Relaxed surfaces of Na2VCoH6 (Fm-3m)

Miller indices refer to the conventional cell with roughly a = 7.1 Å. A slab's termination, or an adsorbate's site, needn't be the most stable one. Unless it was free, the lattice is the bulk crystal's, which may come from another functional.

A (111) slab (6 Co, 36 H, 12 Na and 6 V atoms, net moment 16 μB), relaxed in r2SCAN+rVV10:
60
Lattice="4.9674 0 0 0 8.6037 0 0 0 26.9875" pbc="T T F"
H 4.568 0.403 6.531
Na 2.411 8.259 6.833
H 1.447 1.645 7.4
Co 4.854 1.346 7.704
H 4.143 2.651 8.327
H 1.14 7.334 8.419
H 3.813 7.265 8.458
Na 0.137 5.276 8.588
H 1.941 3.499 8.7
V 2.531 1.867 8.885
V 4.929 8.523 8.992
H 3.629 0.747 10.113
H 1.335 0.809 10.063
Na 2.5 7.029 10.335
H 2.535 2.711 10.453
Na 0.102 2.911 10.484
H 3.968 5.129 10.611
H 0.028 7.03 10.62
H 1.094 5.157 10.66
Co 2.52 1.364 11.375
Co 0.024 5.754 11.526
H 2.494 8.53 12.219
Na 0.022 0.023 12.341
H 1.312 2.07 12.373
H 3.726 2.054 12.37
Na 2.52 4.233 12.365
H 0.029 4.433 12.368
H 3.826 6.338 12.421
H 1.144 6.357 12.456
V 0.031 2.862 13.452
V 2.501 7.163 13.452
H 1.144 7.97 14.448
H 0.029 1.29 14.536
Na 2.52 1.49 14.54
H 1.312 3.653 14.532
H 3.726 3.669 14.534
H 3.826 7.988 14.484
Na 0.022 5.7 14.564
H 2.494 5.797 14.685
Co 0.024 8.573 15.379
Co 2.52 4.359 15.529
H 1.094 0.566 16.245
H 3.968 0.594 16.294
H 0.028 7.296 16.284
Na 0.102 2.812 16.421
H 2.535 3.012 16.451
Na 2.5 7.298 16.569
H 1.335 4.914 16.841
H 3.629 4.976 16.791
V 4.929 5.804 17.912
V 2.531 3.856 18.02
H 1.941 2.224 18.204
Na 0.137 0.447 18.316
H 3.813 7.061 18.447
H 1.14 6.993 18.486
H 4.143 3.073 18.578
Co 4.854 4.377 19.201
H 1.447 4.078 19.504
Na 2.411 6.067 20.072
H 4.568 5.32 20.374

A (111) slab (3 Co, 18 H, 6 Na and 3 V atoms, net moment 12 μB), relaxed in r2SCAN+rVV10 with the first 10 atoms held:
30
Lattice="4.9674 0 0 -2.4837 4.3019 0 0 0 25.9736" pbc="T T F"
H 1.337 0.772 11.543
H 3.631 0.772 11.543
H 2.484 2.758 11.543
Na 0 2.868 11.466
Co 2.484 1.434 12.48
H 2.484 0.109 13.416
H 1.337 2.096 13.416
H 3.631 2.096 13.416
Na 0 0 13.494
V 0 2.868 14.508
Na 0 0 7.397
H -1.017 2.281 7.567
H 1.017 2.281 7.567
H 0 4.042 7.567
Co 0 2.868 8.503
Na 2.484 1.434 9.234
H 0 1.53 9.376
H -1.159 3.537 9.376
H 1.159 3.537 9.376
V 0 0 10.456
Na 2.484 1.434 15.54
H 0 1.341 15.601
H -1.322 3.631 15.601
H 1.322 3.631 15.601
Co 0 0 16.582
Na 0 2.868 17.407
H 1.158 0.668 17.558
H 3.81 0.668 17.558
H 2.484 2.965 17.558
V 2.484 1.434 18.571

A (311) slab (5 Co, 30 H, 10 Na and 5 V atoms, net moment 19.8 μB), relaxed in r2SCAN+rVV10 with the first 20 atoms held:
50
Lattice="4.9674 0 0 -2.4837 8.2374 0 0 0 25.0022" pbc="T T F"
Co 2.484 6.74 10.587
Na 2.484 3.744 11.117
H -1.337 7.777 11.076
H 1.337 7.777 11.076
H 0 3.687 11.238
V 2.484 0.749 11.646
H 2.484 6.048 12.054
H 1.147 1.958 12.216
H 3.82 1.958 12.216
Na 0 5.991 12.176
Co 0 2.995 12.705
Na 0 0 13.235
H -1.147 4.033 13.194
H 1.147 4.033 13.194
H 0 8.18 13.356
V 2.484 5.242 13.764
H 0 2.304 14.173
Na 2.484 2.247 14.294
H -1.147 6.451 14.334
H 1.147 6.451 14.334
H 0 2.533 5.897
V 0 2.672 7.579
H 0 4.666 7.588
Na 2.484 5.077 7.674
H 1.207 1.305 7.83
H 3.76 1.305 7.83
Co 2.484 2.195 8.469
H 1.246 3.258 8.927
H 3.722 3.258 8.927
Na 0 7.664 8.899
V 0 4.582 9.458
H -1.32 5.861 9.737
H 1.32 5.861 9.737
H 2.484 1.553 10.016
Na 0 1.443 10.19
Co 0 7.464 14.772
H 1.377 0.223 15.234
H 3.59 0.223 15.234
H 2.484 4.369 15.342
Na 0 4.473 15.706
V 0 1.392 15.94
H 0 6.859 16.155
H 1.324 2.529 16.503
H 3.644 2.529 16.503
Na 2.484 6.462 16.677
Co 2.484 3.613 16.812
H 0 0.387 17.467
Na 2.484 0.721 17.53
H 1.474 4.536 17.473
H 3.493 4.536 17.473

A (100) slab (3 Co, 18 H, 6 Na and 3 V atoms, net moment 12 μB), relaxed in r2SCAN+rVV10 with the first 10 atoms held:
30
Lattice="4.9674 0 0 0 4.9674 0 0 0 23.7352" pbc="T T F"
H 2.484 2.484 10.922
Na 2.484 0 11.057
Na 0 2.484 11.057
H 0 0 11.191
Co 0 0 12.813
H 1.147 1.147 12.813
H 3.82 1.147 12.813
V 2.484 2.484 12.813
H 1.147 3.82 12.813
H 3.82 3.82 12.813
H 0 0 7.392
Na 2.484 0 7.685
Na 0 2.484 7.685
H 2.484 2.484 7.748
V 0 0 9.294
H 1.332 1.332 9.33
H 3.636 1.332 9.33
Co 2.484 2.484 9.319
H 1.332 3.636 9.33
H 3.636 3.636 9.33
H 0 0 14.53
Na 2.484 0 14.646
Na 0 2.484 14.646
H 2.484 2.484 14.617
Co 2.484 2.484 16.262
V 0 0 16.404
H 1.357 1.357 16.412
H 3.611 1.357 16.412
H 1.357 3.611 16.412
H 3.611 3.611 16.412
